Relaxed point defects in InLiMg4O6 (P4/nmm)

Each is one defect in a periodic cell, named by the atoms that it adds and removes. Nearby atoms may have rearranged, and its site needn't be the most stable one. Unless it was free, the lattice is the bulk crystal's, which may come from another functional.

One interstitial H atom (HIn10Li10Mg40O60, charge +1), loosely relaxed in r2SCAN+rVV10:
121
Lattice="-4.2447 -8.4894 0 -8.4894 4.2447 0 -4.2447 0 -12.8831" pbc="T T T"
Mg -10.689 -6.362 -12.869
Mg -12.736 -4.252 -12.871
O -14.866 -4.247 -12.874
Mg -14.785 -2.119 -12.869
Mg -10.614 -2.122 -12.873
O -8.488 -2.123 -12.859
Mg -6.377 -2.139 -12.868
Mg -12.725 -0.013 -12.867
Mg -8.494 -0.014 -12.869
O -6.361 -0.002 -12.875
Mg -10.601 2.102 -12.864
O -8.503 2.116 -12.852
O -12.724 -2.131 -12.849
O -12.737 2.077 -12.835
Mg -12.735 4.08 -12.764
O -10.591 -6.375 -10.728
In -8.491 -6.389 -10.659
O -12.732 -4.256 -10.693
O -8.488 -4.287 -10.748
O -14.879 -2.133 -10.727
In -12.73 -2.139 -10.693
O -10.606 -2.137 -10.692
In -8.49 -2.139 -10.7
O -6.368 -2.135 -10.693
O -12.74 -0.026 -10.686
O -8.485 -0.009 -10.691
O -4.248 -0.011 -10.699
In -12.736 2.079 -10.668
O -10.618 2.116 -10.689
In -8.492 2.11 -10.693
Li -14.846 -4.264 -10.622
Li -10.61 -4.254 -10.636
Li -6.372 -4.262 -10.634
Li -10.606 -0.018 -10.618
Li -6.386 -0.018 -10.629
Mg -10.618 -6.371 -8.515
O -8.493 -6.373 -8.507
Mg -6.366 -6.372 -8.517
Mg -12.732 -4.251 -8.531
O -10.605 -4.254 -8.511
O -6.376 -4.254 -8.508
O -14.861 -4.245 -8.51
Mg -8.491 -4.248 -8.515
O -12.738 -2.129 -8.516
Mg -10.607 -2.126 -8.529
O -8.487 -2.134 -8.518
Mg -6.372 -2.126 -8.523
O -4.247 -2.127 -8.507
Mg -12.735 -0.01 -8.521
O -10.611 -0.003 -8.506
Mg -8.489 -0.007 -8.528
O -6.365 0 -8.504
Mg -4.248 -0.013 -8.514
Mg -10.608 2.118 -8.524
O -8.485 2.119 -8.517
Mg -14.859 -4.241 -6.467
Mg -10.611 -4.243 -6.466
Mg -6.373 -4.242 -6.462
Mg -10.608 0.004 -6.467
Mg -6.368 0.002 -6.457
Mg -8.496 -6.366 -6.403
O -6.371 -6.366 -6.434
O -12.734 -4.242 -6.447
O -8.496 -4.245 -6.426
O -4.246 -4.239 -6.438
Mg -12.734 -2.115 -6.421
O -10.609 -2.122 -6.439
Mg -8.488 -2.122 -6.405
O -6.369 -2.12 -6.432
Mg -4.244 -2.116 -6.407
O -8.488 0.005 -6.429
O -4.243 0.002 -6.427
O -10.607 2.129 -6.431
Mg -8.489 2.124 -6.404
O -6.372 2.126 -6.426
O -8.497 -6.36 -4.358
Mg -6.386 -6.357 -4.353
Mg -12.735 -4.227 -4.393
O -6.368 -4.239 -4.355
Mg -4.245 -4.21 -4.367
O -12.733 -2.113 -4.397
Mg -10.593 -2.114 -4.356
O -8.491 -2.121 -4.361
O -4.239 -2.111 -4.362
O -10.609 0.01 -4.356
O -10.634 -4.234 -4.336
Mg -8.496 -4.239 -4.334
Mg -6.37 -2.114 -4.34
Mg -8.486 0.001 -4.338
O -6.37 0.009 -4.348
Mg -4.246 0.006 -4.334
O -2.103 0.013 -4.338
Mg -10.607 2.135 -4.338
Mg -6.372 2.13 -4.333
O -8.491 2.155 -4.34
Li -4.237 -6.232 -2.543
Li -8.502 -6.361 -2.256
Li -8.481 -2.116 -2.256
Li -4.25 -2.114 -2.259
O -6.355 -6.351 -2.175
O -8.5 -4.244 -2.168
In -6.379 -4.233 -2.171
O -4.242 -4.247 -2.195
O -10.63 -2.108 -2.177
O -6.363 -2.12 -2.176
O -2.089 -2.105 -2.166
In -10.603 0.01 -2.171
O -8.487 -0.008 -2.174
In -6.364 0.001 -2.163
O -4.245 0.011 -2.172
In -2.128 0.014 -2.15
Li -8.487 2.056 -2.239
O -6.404 2.138 -2.165
In -10.616 -4.232 -2.149
O -12.74 -4.031 -1.99
H -4.248 -6.949 -0.888
O -4.247 -6.389 -0.068
O -6.358 -4.257 -0.018
Mg -4.248 -4.197 -0.015
O -10.623 -0.016 -0.019
O -6.364 -0.008 -0.011

One interstitial H atom (HIn10Li10Mg40O60, charge -1), loosely relaxed in r2SCAN+rVV10:
121
Lattice="-4.2447 -8.4894 0 -8.4894 4.2447 0 -4.2447 0 -12.8831" pbc="T T T"
O -12.758 -2.114 -12.861
O -8.495 -2.121 -12.868
Mg -6.358 -2.121 -12.871
Mg -12.742 0.004 -12.871
Mg -8.476 -0.01 -12.881
O -12.725 2.136 -12.865
O -8.457 2.09 -12.871
H -15.829 -3.275 -11.742
In -8.408 -6.451 -10.785
O -10.588 -6.36 -10.705
O -8.515 -4.28 -10.707
O -12.749 -4.239 -10.696
O -6.395 -2.175 -10.697
In -12.73 -2.108 -10.696
O -10.614 -2.118 -10.7
In -8.497 -2.143 -10.707
O -12.673 0.031 -10.698
O -8.491 -0.007 -10.697
In -12.738 2.128 -10.695
O -10.598 2.149 -10.698
In -8.473 2.124 -10.715
Li -10.588 -4.276 -10.635
Li -14.84 -4.246 -10.55
Li -6.367 -4.228 -10.576
Li -10.61 0.012 -10.626
Li -6.383 -0.013 -10.577
O -14.76 -1.894 -10.465
O -4.476 -0.094 -10.458
Mg -10.595 -6.373 -8.562
Mg -8.487 -4.267 -8.559
O -8.495 -6.364 -8.513
Mg -6.361 -6.335 -8.497
O -14.851 -4.243 -8.493
Mg -12.729 -4.237 -8.535
O -10.614 -4.246 -8.509
O -6.367 -4.199 -8.455
O -12.695 -2.116 -8.475
Mg -10.61 -2.124 -8.531
O -8.503 -2.127 -8.513
Mg -6.37 -2.12 -8.524
O -4.24 -2.15 -8.471
Mg -12.732 0.005 -8.526
O -10.601 0.005 -8.501
Mg -8.496 0.001 -8.531
O -6.423 -0.005 -8.458
Mg -4.274 -0.005 -8.494
Mg -10.616 2.127 -8.535
O -8.49 2.127 -8.519
Mg -14.853 -4.245 -6.468
Mg -10.609 -4.248 -6.48
Mg -6.365 -4.23 -6.456
Mg -10.609 0.003 -6.466
Mg -6.385 -0.003 -6.456
Mg -8.495 -6.365 -6.426
O -6.363 -6.365 -6.431
O -12.732 -4.246 -6.438
O -8.493 -4.245 -6.441
Mg -12.723 -2.119 -6.409
O -10.604 -2.122 -6.433
Mg -8.492 -2.126 -6.416
O -6.373 -2.115 -6.422
Mg -4.243 -2.126 -6.41
O -12.723 -0.001 -6.424
O -8.504 0.001 -6.429
O -4.247 0 -6.432
O -10.606 2.125 -6.436
Mg -8.488 2.123 -6.421
O -6.372 2.122 -6.443
O -8.493 -6.373 -4.396
Mg -6.367 -6.368 -4.351
Mg -12.738 -4.244 -4.353
O -10.611 -4.248 -4.398
Mg -8.474 -4.246 -4.362
O -6.359 -4.24 -4.383
O -12.73 -2.124 -4.377
O -8.492 -2.121 -4.38
O -4.24 -2.114 -4.38
O -10.608 0.004 -4.367
O -6.371 -0.009 -4.377
O -2.12 -0.003 -4.374
O -8.489 2.121 -4.383
Mg -6.368 2.105 -4.362
Mg -4.24 -4.24 -4.347
Mg -10.612 -2.116 -4.35
Mg -6.368 -2.122 -4.346
Mg -8.494 -0.002 -4.344
Mg -4.242 -0.002 -4.349
Mg -10.607 2.124 -4.346
Li -8.478 -6.373 -2.283
In -10.587 -4.268 -2.252
O -8.459 -4.241 -2.254
Li -8.49 -2.131 -2.262
Li -4.239 -2.122 -2.264
Li -8.484 2.118 -2.256
O -6.406 -6.37 -2.244
Li -4.258 -6.354 -2.216
O -12.725 -4.251 -2.209
In -6.353 -4.252 -2.184
O -4.244 -4.194 -2.238
O -10.61 -2.127 -2.207
O -6.373 -2.121 -2.197
O -2.112 -2.121 -2.192
In -10.616 -0.002 -2.173
O -8.492 -0.001 -2.19
In -6.366 -0.011 -2.183
O -4.239 -0.014 -2.196
In -2.115 0.003 -2.176
O -6.364 2.087 -2.249
O -4.38 -6.228 -0.178
O -10.476 -4.381 -0.198
Mg -6.373 -6.354 -0.007
Mg -12.7 -4.218 -0.049
Mg -8.482 -4.248 -0.029
O -6.409 -4.205 -0.036
Mg -4.267 -4.231 -0.004
Mg -10.646 -2.146 -0.044
Mg -6.384 -2.116 -0.002
O -10.615 -0.001 -0.031
O -6.364 -0.001 -0.029
O -2.107 -0.008 -0.03
Mg -6.347 2.108 -0.024

One interstitial H atom (HIn10Li10Mg40O60, atomic moments summing to 0.7 μB), loosely relaxed in r2SCAN+rVV10:
121
Lattice="-4.2447 -8.4894 0 -8.4894 4.2447 0 -4.2447 0 -12.8831" pbc="T T T"
Mg -8.501 -4.238 -12.881
O -12.745 -2.119 -12.86
O -8.493 -2.122 -12.866
Mg -6.371 -2.123 -12.88
Mg -12.735 0.008 -12.881
O -12.729 2.133 -12.861
O -8.479 2.113 -12.865
H -15.563 -3.538 -11.78
O -10.605 -6.358 -10.704
In -8.464 -6.392 -10.726
O -8.504 -4.253 -10.705
O -12.757 -4.24 -10.694
In -12.731 -2.115 -10.703
O -10.615 -2.12 -10.703
In -8.495 -2.128 -10.709
O -6.378 -2.139 -10.701
O -12.709 0.013 -10.702
O -8.496 -0.001 -10.701
In -12.739 2.126 -10.703
O -10.61 2.15 -10.693
In -8.479 2.12 -10.711
Li -10.598 -4.257 -10.631
Li -6.371 -4.225 -10.602
O -14.832 -1.987 -10.594
Li -10.614 0.003 -10.627
Li -6.384 -0.004 -10.602
O -4.379 -0.021 -10.591
Li -14.775 -4.321 -10.427
Mg -10.607 -6.366 -8.547
O -8.493 -6.364 -8.515
Mg -6.367 -6.34 -8.517
O -14.856 -4.243 -8.497
Mg -12.719 -4.239 -8.528
O -10.614 -4.242 -8.513
Mg -8.492 -4.249 -8.548
O -6.368 -4.222 -8.491
O -12.725 -2.116 -8.506
Mg -10.613 -2.119 -8.538
O -8.498 -2.121 -8.518
Mg -6.374 -2.12 -8.532
O -4.246 -2.126 -8.502
Mg -12.735 0.006 -8.533
O -10.61 0.004 -8.508
Mg -8.494 0.002 -8.535
O -6.393 0 -8.492
Mg -4.271 0.002 -8.516
Mg -10.616 2.112 -8.526
O -8.492 2.127 -8.519
Mg -14.86 -4.24 -6.468
Mg -10.611 -4.242 -6.482
Mg -6.368 -4.235 -6.468
Mg -10.614 0.003 -6.471
Mg -6.379 0.001 -6.469
O -10.615 -6.365 -6.444
Mg -8.494 -6.363 -6.417
O -6.369 -6.362 -6.438
O -12.736 -4.242 -6.443
O -8.492 -4.241 -6.443
O -4.244 -4.242 -6.436
Mg -12.733 -2.116 -6.414
O -10.612 -2.118 -6.442
Mg -8.493 -2.121 -6.416
O -6.372 -2.117 -6.435
Mg -4.249 -2.121 -6.411
O -8.498 0.003 -6.438
O -4.25 0.004 -6.438
O -10.613 2.126 -6.439
Mg -8.49 2.125 -6.417
O -8.493 -6.364 -4.38
Mg -12.743 -4.24 -4.357
O -10.614 -4.242 -4.396
Mg -8.482 -4.242 -4.358
O -6.365 -4.241 -4.374
O -12.735 -2.12 -4.376
Mg -10.615 -2.112 -4.356
O -8.494 -2.119 -4.377
O -4.247 -2.118 -4.375
O -10.613 0.005 -4.371
O -6.371 -0.001 -4.374
O -2.126 0.004 -4.371
Mg -10.615 2.127 -4.35
O -8.492 2.127 -4.379
Mg -6.37 2.115 -4.358
Mg -6.368 -6.363 -4.347
Mg -4.246 -4.241 -4.347
Mg -6.37 -2.119 -4.348
Mg -8.492 0.003 -4.349
Mg -4.25 0.003 -4.349
Li -8.488 -6.366 -2.264
Li -8.487 -2.122 -2.266
Li -4.249 -2.122 -2.257
Li -8.49 2.122 -2.265
O -6.376 -6.365 -2.194
Li -4.25 -6.359 -2.231
O -12.736 -4.243 -2.197
In -10.606 -4.249 -2.248
O -8.48 -4.24 -2.211
In -6.364 -4.242 -2.183
O -4.246 -4.232 -2.194
O -10.613 -2.119 -2.196
O -6.373 -2.119 -2.189
O -2.121 -2.118 -2.189
In -10.614 0.008 -2.185
O -8.492 0.004 -2.187
In -6.37 -0.001 -2.184
O -4.247 -0.001 -2.19
In -2.129 0.003 -2.183
O -6.369 2.113 -2.21
O -10.536 -4.319 -0.147
Mg -10.602 -2.085 -0.055
Mg -0.034 -0.01 -0.056
Mg -6.368 -6.361 0.001
O -4.274 -6.337 -0.021
Mg -8.47 -4.247 -0.018
O -6.379 -4.233 -0.028
Mg -6.371 -2.117 -0.002
O -10.613 0.006 -0.032
O -6.368 0.002 -0.026
Mg -4.242 -0.006 -0.002
O -2.123 -0.001 -0.031
Mg -6.357 2.103 -0.017
